Relaxed structures: amorphous Fe72Co18P10

A learned potential made each cell by melting and quenching, and DFT then relaxed it at 0 K.

A cell of the glass, with its volume free (18 Co, 72 Fe and 10 P atoms), relaxed in r2SCAN:
100
Lattice="10.5743 0 0 0 10.5743 0 0 0 10.5743" pbc="T T T"
Fe 9.581 0.28 0.108
Co 3.006 1.777 0.595
Fe 0.044 4.483 0.847
Fe 7.424 9.19 0.921
Fe 0.471 2.13 0.991
Fe 6.317 5.17 1.048
Fe 5.533 0.502 1.109
P 8.019 6.787 1.134
Fe 2.405 8.166 1.097
Co 4.897 8.669 1.072
Co 8.819 2.654 1.16
Fe 4.287 6.408 1.213
Fe 0.129 6.802 1.175
Fe 6.474 2.727 1.45
P 2.239 3.811 1.521
Fe 1.4 10.547 1.489
Fe 10.033 9.222 1.912
Co 7.794 0.662 2.105
Fe 8.556 4.805 2.177
Fe 2.206 5.978 2.404
Fe 4.306 3.017 2.489
Fe 3.651 10.552 2.484
Fe 1.951 1.893 2.807
Fe 6.238 6.91 2.859
Fe 10.102 0.907 3.132
Fe 9.002 7.319 3.069
Fe 5.852 9.408 3.079
Co 3.59 8.046 3.174
Fe 10.442 3.321 3.256
Fe 6.422 4.231 3.437
Fe 1.046 8.075 3.352
P 8.068 9.46 3.38
Co 8.145 2.611 3.475
Fe 0.099 5.636 3.479
Co 4.354 5.593 3.614
Fe 5.873 1.433 3.75
Fe 2.415 4.066 4.037
Co 1.722 10.301 4.166
Fe 3.443 1.64 4.515
Fe 9.891 9.283 4.553
Fe 8.631 4.822 4.676
Co 7.474 7.715 4.812
Fe 4.276 10.094 4.783
Fe 1.997 6.499 4.899
Fe 8.25 0.691 5.032
Co 1.168 2.084 5.031
Fe 4.816 3.466 5.017
Fe 4.987 7.558 5.151
P 2.768 8.621 5.285
Co 9.973 7.005 5.391
Fe 9.551 2.621 5.525
Fe 6.474 9.808 5.46
Fe 6.213 5.391 5.649
Fe 7.059 2.789 5.766
Fe 0.59 4.482 5.772
Fe 3.688 5.323 5.967
Co 10.557 0.413 6.071
Fe 2.819 3.113 6.426
P 8.127 6.306 6.388
Fe 0.809 8.668 6.431
Co 4.901 1.406 6.468
Fe 2.379 0.441 6.603
Fe 8.711 9.291 6.638
Fe 4.552 9.094 7.003
P 0.83 6.37 7.074
Co 2.842 7.375 7.139
Fe 8.784 4.1 7.38
Fe 6.74 8.05 7.358
Fe 0.639 2.662 7.526
Fe 6.677 0.227 7.617
Fe 4.957 6.539 7.612
Fe 5.07 3.816 7.654
Fe 9.094 1.08 7.826
P 7.198 2.463 8.092
Fe 9.275 7.182 8.12
Fe 2.709 4.961 8.24
Co 7.042 5.578 8.21
P 4.232 0.204 8.314
Fe 10.379 9.601 8.376
Fe 3.089 2.123 8.542
Co 2.347 9.439 8.45
Fe 0.15 5.079 8.891
Co 8.053 9.462 9.002
Fe 1.154 7.374 9.139
Fe 1.016 0.989 9.336
Fe 5.296 1.794 9.523
Fe 9.589 2.855 9.518
Fe 3.813 7.654 9.528
P 5.059 5.536 9.615
Fe 5.738 9.572 9.586
Fe 1.593 3.389 9.825
Fe 6.911 3.782 9.848
Fe 6.739 7.257 9.875
Fe 7.458 1.071 10.094
Co 8.722 5.36 10.099
Fe 9.372 8.087 10.299
P 0.843 9.296 10.345
Fe 3.361 10.238 10.422
Fe 4.148 3.715 10.497
Fe 2.253 5.712 10.56

A cell of the glass, with its volume free (18 Co, 72 Fe and 10 P atoms), relaxed in r2SCAN:
100
Lattice="10.5793 0 0 0 10.5793 0 0 0 10.5793" pbc="T T T"
Fe 2.986 3.201 0.049
P 6.253 5.495 0.034
Co 9.65 4.666 0.19
Fe 0.53 2.667 0.291
P 3.026 9.057 0.317
Co 8.202 0.169 0.363
Fe 9.795 8.727 0.733
Fe 6.731 8.834 0.718
Fe 8.663 2.398 0.935
Fe 1.456 4.923 1.049
Co 4.12 5.171 1.143
Fe 6.201 3.524 1.278
Fe 1.89 7.336 1.269
Fe 0.051 0.451 1.498
Fe 10.14 6.44 1.629
Fe 4.418 0.046 1.664
Fe 6.766 1.03 2.007
Fe 6.064 6.58 1.955
Fe 4.277 8.186 2.009
Fe 1.756 2.022 2.136
Fe 4.354 2.387 2.125
Fe 8.075 4.914 2.088
Fe 2.102 9.922 2.34
Fe 10.395 3.889 2.513
Fe 8.14 7.631 2.478
Fe 8.693 10.042 2.599
Fe 2.763 4.028 2.918
Fe 0.007 8.538 3.071
Fe 6.332 9.404 3.055
Co 9.131 1.975 3.308
Co 5.402 4.669 3.308
Fe 3.661 6.214 3.291
Fe 1.281 5.892 3.464
Co 6.875 2.82 3.619
P 2.212 7.98 3.587
Co 0.401 0.683 3.783
Co 9.49 6.18 3.836
Co 2.895 1.125 3.913
Fe 5.356 0.963 3.954
Fe 4.033 9.439 4.147
Co 7.241 5.933 4.191
Fe 5.578 7.523 4.239
Fe 7.777 0.445 4.526
Fe 0.997 2.966 4.495
Fe 4.306 3.084 4.68
Fe 8.975 3.844 4.776
Co 8.189 8.339 4.789
Fe 1.848 9.67 5.14
Fe 0.352 7.564 5.303
Fe 9.923 9.838 5.273
P 0.282 5.218 5.359
Co 4.874 5.679 5.526
Co 6.691 4.231 5.563
Fe 2.608 4.752 5.581
Fe 2.896 7.134 5.644
Fe 6.041 9.694 5.573
Fe 4.024 0.766 5.994
Co 1.136 1.11 6.107
Fe 9.371 1.706 6.1
Fe 6.569 1.819 6.051
Fe 8.755 5.976 6.22
Co 6.532 7.205 6.364
P 2.661 2.596 6.484
Fe 4.162 8.854 6.8
Fe 0.354 3.635 6.93
Fe 4.759 3.72 6.939
Fe 7.982 9.888 6.949
Fe 8.153 3.573 7.215
P 1.489 8.57 7.161
Co 9.947 8.007 7.372
Fe 1.249 6.148 7.494
Fe 10.37 10.444 7.621
Co 5.583 0.35 7.69
Fe 4.16 6.195 7.689
Fe 2.569 10.535 7.811
Fe 6.565 5.395 8.038
Fe 2.698 4.136 8.096
P 8.024 7.26 8.063
P 6.195 2.626 8.314
Fe 5.959 8.264 8.408
Fe 8.036 1.247 8.528
Fe 9.361 5.402 8.5
Fe 3.872 1.897 8.602
Fe 1.344 2.013 8.563
Co 2.956 7.968 8.752
Fe 9.666 2.889 8.94
Fe 8.817 9.076 9.218
P 0.838 4.441 9.297
Fe 4.834 4.215 9.433
P 6.757 10.152 9.387
Fe 4.39 9.956 9.46
Fe 1.086 9.341 9.613
Fe 10.171 0.655 9.813
Fe 7.567 3.815 9.784
Fe 2.728 5.785 9.772
Fe 0.316 6.859 9.854
Fe 4.708 7.189 10.261
Fe 5.661 1.5 10.397
Fe 2.427 0.798 10.535
Fe 8.153 6.798 10.513

A cell of the glass, with its volume free (18 Co, 72 Fe and 10 P atoms), relaxed in r2SCAN:
100
Lattice="10.5731 0 0 0 10.5731 0 0 0 10.5731" pbc="T T T"
Fe 4.832 8.875 0.142
Co 0.851 1.783 0.29
Fe 0.668 4.154 0.373
Fe 2.384 10.126 0.484
P 6.978 4.106 0.563
P 3.212 5.05 0.602
Fe 5.433 5.854 0.696
Fe 4.455 0.963 0.78
Co 7.85 6.103 0.832
Fe 8.554 8.67 0.894
Fe 6.644 1.903 1.13
Fe 9.132 2.527 1.16
Fe 2.883 2.897 1.194
Co 10.181 6.732 1.196
Fe 3.416 7.324 1.174
Co 0.129 10.325 1.194
Fe 6.324 7.781 1.776
Fe 1.316 8.196 1.779
Fe 5.041 3.68 1.995
Co 8.374 0.344 2.158
Fe 6.088 10.241 2.205
Fe 1.671 5.491 2.332
Fe 9.676 4.787 2.354
Co 0.709 2.98 2.51
Fe 2.144 1.065 2.577
Fe 3.628 9.774 2.627
Fe 7.29 4.254 2.841
P 10.402 0.969 2.912
Fe 4.148 5.757 2.929
Co 8.433 6.857 2.946
Fe 9.747 8.903 2.974
Fe 4.537 1.609 3.122
Co 6.88 1.865 3.483
Fe 2.708 7.617 3.591
Co 5.015 8.193 3.595
Fe 2.791 3.339 3.768
Fe 7.411 8.926 3.827
Fe 9.12 2.712 3.887
Fe 0.243 6.854 3.855
Fe 1.3 9.732 3.907
Fe 6.432 6.312 4.035
Co 0.523 4.311 4.383
Fe 5.644 10.496 4.557
Fe 9.274 0.144 4.702
Fe 8.874 5.115 4.737
Fe 4.83 4.387 4.786
Fe 0.767 1.758 4.895
Fe 2.385 5.574 4.89
Fe 3.053 1.208 5.214
Fe 3.573 9.377 5.216
Co 5.1 2.271 5.444
Fe 7.234 3.562 5.391
P 10.193 8.637 5.422
Fe 4.24 6.786 5.516
Fe 8.404 7.261 5.483
Fe 7.395 1.213 5.783
Fe 1.811 7.812 5.803
Fe 5.983 8.326 5.921
Fe 0.136 5.969 6.247
Fe 10.131 3.348 6.315
Fe 2.142 3.721 6.334
Fe 6.52 5.608 6.318
Co 1.064 10.081 6.301
Fe 7.987 9.482 6.455
Fe 5.257 0.233 6.902
P 2.911 0.027 7.197
Fe 9.757 0.524 7.245
Co 1.326 1.827 7.409
P 8.374 2.52 7.394
Fe 4.323 4.638 7.362
Fe 8.589 4.926 7.482
Fe 3.679 8.466 7.515
Fe 6.11 2.998 7.563
Fe 2.298 6.193 7.616
Fe 3.767 2.185 7.735
P 5.233 6.848 7.665
Fe 7.603 7.266 7.768
Fe 0.35 7.982 7.879
Co 7.424 0.619 8.176
Fe 0.385 4.819 8.347
Fe 6.03 9.08 8.356
Fe 8.684 9.166 8.868
Fe 10.168 2.615 9.02
Fe 6.589 5.328 9.041
Co 0.82 10.519 8.996
Fe 2.499 3.957 9.105
Co 3.88 10.469 9.114
P 5.618 1.313 9.248
Fe 3.948 6.244 9.39
Fe 9.303 6.737 9.428
Fe 7.654 2.65 9.539
Co 2.48 8.302 9.577
P 2.718 1.676 9.788
Fe 4.933 3.58 9.917
P 6.977 7.75 10.041
Fe 9.185 0.584 10.167
Co 9.114 4.532 10.193
Fe 1.393 6.349 10.152
Fe 0.164 8.628 10.238
Fe 6.857 10.254 10.472

A cell of the glass, with its volume free (18 Co, 72 Fe and 10 P atoms), relaxed in r2SCAN:
100
Lattice="10.5784 0 0 0 10.5784 0 0 0 10.5784" pbc="T T T"
Fe 0.772 7.617 0.312
Fe 2.282 1.177 0.436
Fe 7.561 2.497 0.486
P 7.397 8.77 0.554
Fe 7.882 5.052 0.841
Co 5.218 8.353 0.855
Fe 4.795 6.013 1.035
Fe 9.707 9.638 0.976
Fe 6.304 0.112 1.093
Co 4.764 2.071 1.205
Fe 8.932 7.356 1.18
Fe 10.295 5.512 1.44
Fe 1.208 3.461 1.491
Co 1.408 9.839 1.606
Co 3.852 10.205 1.554
Fe 2.184 5.728 1.68
Co 2.965 7.924 1.705
P 3.889 3.949 1.89
Co 8.515 0.829 2.088
Fe 0.302 1.181 2.249
Fe 6.732 6.769 2.245
Fe 9.317 3.289 2.351
Fe 6.285 4.086 2.39
P 6.599 1.868 2.536
Fe 0.646 7.777 2.637
Fe 2.81 1.578 2.928
Co 7.194 9.034 3.005
Fe 4.82 8.176 3.346
Fe 5.224 0.203 3.399
Fe 4.552 5.657 3.428
P 2.894 9.571 3.447
Fe 8.966 7.403 3.546
Fe 9.674 9.757 3.481
Fe 8.277 5.138 3.614
Co 2.607 4.263 3.652
Fe 0.369 5.447 3.71
Fe 0.821 2.879 3.884
Fe 4.786 2.767 4.078
Fe 2.51 6.872 4.067
Fe 9.538 1.536 4.302
Fe 7.488 2.818 4.422
Fe 1.234 0.211 4.457
Fe 7.591 0.23 4.603
P 6.131 4.74 4.781
Fe 6.823 6.923 4.893
Fe 0.407 8.339 4.989
Fe 3.709 0.51 5.273
Fe 9.731 3.759 5.291
Fe 2.556 2.496 5.423
Fe 5.711 9.279 5.426
Co 9.647 6.382 5.581
Fe 8.26 8.639 5.551
Fe 3.105 8.843 5.617
Fe 4.482 6.893 5.721
Fe 3.897 4.541 5.801
Fe 1.367 4.665 5.799
Co 9.736 10.38 5.894
Fe 5.958 1.088 6.01
Fe 0.495 1.749 6.282
Fe 7.934 4.794 6.259
Co 1.74 7.007 6.341
Co 6.1 3.328 6.503
Fe 8.326 1.993 6.63
P 4.14 2.136 6.977
Fe 1.452 9.806 7.037
Co 5.918 5.79 7.303
Fe 10.052 8.379 7.32
Fe 7.48 10.214 7.348
Fe 6.238 8.109 7.43
Fe 8.233 6.831 7.52
Fe 10.536 5.541 7.602
Fe 2.226 3.484 7.718
Fe 4.463 10.391 7.733
Co 3.818 8.054 7.806
Fe 3.001 5.74 7.863
Fe 10.332 3.116 8.035
Fe 9.818 0.398 8.145
Fe 4.789 3.978 8.249
Fe 1.62 1.097 8.487
Fe 1.337 7.596 8.593
Fe 6.188 1.775 8.702
Fe 7.582 4.407 8.753
P 8.478 2.16 8.996
Fe 3.7 2.12 9.218
P 4.883 6.053 9.285
Co 8.859 8.569 9.346
Fe 6.069 9.485 9.37
Co 0.63 9.772 9.613
Fe 9.433 6.253 9.65
P 1.375 2.963 9.803
Fe 1.12 5.286 9.811
Fe 6.942 6.78 9.817
Fe 2.918 9.311 9.856
Co 8.103 0.196 10.046
Co 3.042 6.932 10.117
P 4.563 0.387 10.195
Fe 3.284 4.34 10.245
Fe 9.671 3.839 10.277
Fe 10.238 1.443 10.531
Fe 5.689 3.96 10.488
